Relaxed point defects in BeZnSi2As4 (P2221)

Each is one defect in a periodic cell, named by the atoms that it adds and removes. Nearby atoms may have rearranged, and its site needn't be the most stable one. Unless it was free, the lattice is the bulk crystal's, which may come from another functional.

One Zn vacancy (As32Be8Si16Zn7), relaxed in r2SCAN:
63
Lattice="10.9505 0 0 -5.4752 -10.809 0 10.9505 10.809 -10.9329" pbc="T T T"
As 12.246 0.022 -10.928
As 15.117 2.614 -10.922
As 12.272 5.418 -10.93
As 9.535 2.723 -10.805
As 17.855 5.234 -10.744
Si 8.213 -1.31 -9.564
Si 13.688 -1.297 -9.564
Be 5.514 1.349 -9.558
Be 10.911 1.349 -9.571
Zn 13.688 4.015 -9.564
Si 16.459 6.766 -9.603
Si 10.916 6.766 -9.525
As 9.52 5.233 -8.384
As 6.891 2.724 -8.323
As 6.785 -2.605 -8.185
As 12.273 -2.616 -8.192
As 4.179 0.022 -8.2
As 9.637 0.006 -8.194
As 12.258 2.614 -8.206
As 15.104 5.418 -8.199
Si 8.191 1.359 -6.874
Si 5.51 3.999 -6.88
Si 10.905 4.047 -6.875
Zn 8.252 6.728 -6.922
Zn 8.205 -4.004 -6.833
Be 5.478 -1.298 -6.835
Be 10.952 -1.304 -6.837
Si 13.696 1.327 -6.834
As 4.158 -2.634 -5.507
As 9.638 -2.609 -5.474
As 6.785 0.007 -5.47
As 12.261 0.004 -5.468
As 4.176 2.614 -5.461
As 9.635 2.607 -5.465
As 6.812 5.404 -5.482
As 12.267 5.399 -5.476
Si 5.475 -4.015 -4.098
Si 10.95 -4.025 -4.097
Si 2.739 -1.319 -4.109
Si 8.212 -1.319 -4.086
Be 5.475 1.304 -4.098
Be 10.95 1.315 -4.097
Zn 8.213 4.006 -4.094
Zn 13.688 4.006 -4.102
As -1.337 -5.405 -2.714
As 4.159 -5.41 -2.72
As 1.313 -2.609 -2.721
As 6.793 -2.634 -2.689
As 4.166 0.007 -2.726
As 9.639 0.004 -2.727
As 6.775 2.614 -2.734
As 12.266 2.607 -2.73
Zn 2.746 -4.005 -1.364
Be 5.473 -1.298 -1.36
Be 10.949 -1.304 -1.358
Si 8.204 1.327 -1.362
Si -2.716 -9.451 -1.322
Si -0.035 -6.811 -1.316
Si 5.52 -6.762 -1.321
Zn 8.173 -4.082 -1.274
As -4.162 -10.802 -0.002
As -1.322 -2.616 -0.004
As 4.165 -2.605 -0.011
